Relaxed structures from a DFT study of these cases:
- bulk wurtzite Al0.67Sc0.33N; ordered alloy with zigzag chains of the rarer cation, stress-free
- bulk fcc Al; stress-free
- a shorted capacitor of wurtzite Al0.67Sc0.33N (0001) between Al(111) electrodes; 8 cation planes thick, ordered alloy with zigzag chains of the rarer cation, fcc Al strained to fit the film, abrupt single-domain model

They can include metastable forms, forms that only their symmetry keeps from distorting, and reference structures, such as a clean host or a free molecule. Many lattices were held, and may come from another functional. Learned potentials proposed many of the starting structures, and made any amorphous part.

A periodic stack of film and electrode (36 Al, 26 N and 8 Sc atoms), relaxed in r2SCAN+rVV10 with its third lattice vector free:
70
Lattice="5.6364 0 0 -2.8182 4.9051 0 1.652 1.6182 32.3094" pbc="T T T"
N 2.848 1.774 1.828
N 0.032 3.1 1.833
N 2.608 4.889 1.893
Sc -0.954 4.889 2.282
Al 4.634 1.643 2.395
Al 1.817 3.23 2.396
N 4.569 1.751 4.277
N 1.751 3.124 4.278
N -0.852 4.89 4.456
Sc 2.708 4.89 4.82
Al 2.783 1.664 4.863
Al -0.035 3.211 4.863
N 2.861 1.766 6.75
N 0.042 3.11 6.749
N 2.631 4.891 6.969
Sc -0.914 4.891 7.274
Al 4.637 1.671 7.357
Al 1.819 3.206 7.356
N 4.558 1.769 9.235
N 1.74 3.109 9.235
N -0.845 4.891 9.438
Al 2.781 1.671 9.838
Al -0.036 3.207 9.838
Sc 2.699 4.892 9.754
N 2.859 1.774 11.712
N 0.042 3.107 11.712
N 2.622 4.893 11.939
Sc -0.909 4.893 12.224
Al 4.629 1.682 12.328
Al 1.811 3.2 12.328
N 4.544 1.794 14.207
N 1.726 3.091 14.207
N -0.826 4.895 14.383
Sc 2.704 4.895 14.634
Al 2.775 1.666 14.825
Al -0.042 3.219 14.823
N 2.832 1.753 16.722
N 0.015 3.132 16.719
N 2.626 4.896 16.739
Sc -0.988 4.893 17.208
Al 4.643 1.628 17.267
Al 1.824 3.26 17.27
N 4.632 1.633 19.158
N 1.811 3.266 19.153
Al 3.209 2.443 20.097
Al 0.402 2.457 20.091
Al 1.799 4.896 20.084
Al -1.013 4.91 20.401
Al 3.139 4.067 22.442
Al 1.749 1.644 22.499
Al 4.571 1.599 22.523
Al 0.382 4.042 22.464
Al 4.537 3.243 24.717
Al 0.321 5.677 24.817
Al 3.121 5.671 24.816
Al 1.706 3.27 24.884
Al 3.139 2.402 27.079
Al 5.864 2.451 27.051
Al 4.481 4.798 27.117
Al 1.668 4.848 27.407
Al 1.627 1.606 29.054
Al 0.268 3.756 29.722
Al 3.161 4.245 29.718
Al 4.079 1.612 29.894
N 6.162 3.464 31.613
N 3.338 4.653 31.595
N 3.716 1.599 31.849
Sc 7.177 1.604 31.973
Al 4.429 3.292 32.276
Al 1.613 4.819 32.283

A periodic stack of film and electrode (36 Al, 26 N and 8 Sc atoms), relaxed in r2SCAN+rVV10 with its third lattice vector free:
70
Lattice="5.6364 0 0 -2.8182 4.9051 0 -1.1125 -0.2991 32.9308" pbc="T T T"
Al 0.027 3.254 0
N 2.908 1.81 1.834
N 0.09 3.156 1.863
N 5.502 0.031 2.026
Sc 1.941 0.036 2.37
Al -0.95 1.703 2.445
Al 1.878 3.26 2.445
N -1.028 1.809 4.328
N 1.795 3.149 4.328
N 2.027 0.029 4.529
Sc -0.066 0.028 4.84
Al 2.835 1.711 4.937
Al 0.016 3.249 4.929
N 2.911 1.808 6.816
N 0.092 3.148 6.811
N -0.142 0.026 7.003
Sc 1.947 0.025 7.321
Al -0.947 1.706 7.414
Al 1.87 3.251 7.413
N -1.022 1.805 9.293
N 1.796 3.151 9.292
N 2.025 0.025 9.495
Sc -0.066 0.025 9.817
Al 2.837 1.71 9.893
Al 0.019 3.246 9.894
N 2.917 1.815 11.77
N 0.101 3.141 11.771
N -0.143 0.025 11.997
Sc 1.965 0.025 12.268
Al -0.951 1.717 12.385
Al 1.868 3.239 12.391
N -1.032 1.827 14.265
N 1.788 3.132 14.276
N 2.052 0.025 14.414
Sc -0.043 0.032 14.7
Al 2.834 1.691 14.874
Al 0.01 3.261 14.873
N -0.15 0.038 16.816
N 2.892 1.795 16.772
N 0.07 3.158 16.774
Al -0.949 1.669 17.335
Al 1.88 3.296 17.289
Sc 1.892 0.02 17.367
Al 0.407 0.716 20.034
Al 3.251 0.667 20.031
Al -1.05 3.132 19.988
Al 1.8 3.153 20.028
Al 0.396 2.325 22.326
Al 3.214 2.309 22.31
Al 1.803 -0.128 22.379
Al 4.624 -0.141 22.372
Al -1.058 1.492 24.662
Al 1.754 1.46 24.745
Al -2.44 3.877 24.678
Al 0.349 3.906 24.685
Al 0.27 0.535 26.92
Al 3.239 0.614 26.951
Al 1.67 3.125 26.992
Al -1.107 3.107 27.871
Al 1.712 1.345 28.839
N -1.099 3.036 29.801
Al -1.838 1.401 30.43
Al 0.697 3.149 30.419
N 4.574 -0.257 30.459
Al -2.067 4.485 30.549
N -2.159 1.579 32.27
N 0.65 2.802 32.267
N 0.996 -0.278 32.447
Sc 4.473 -0.267 32.712
Al 1.728 1.413 32.881
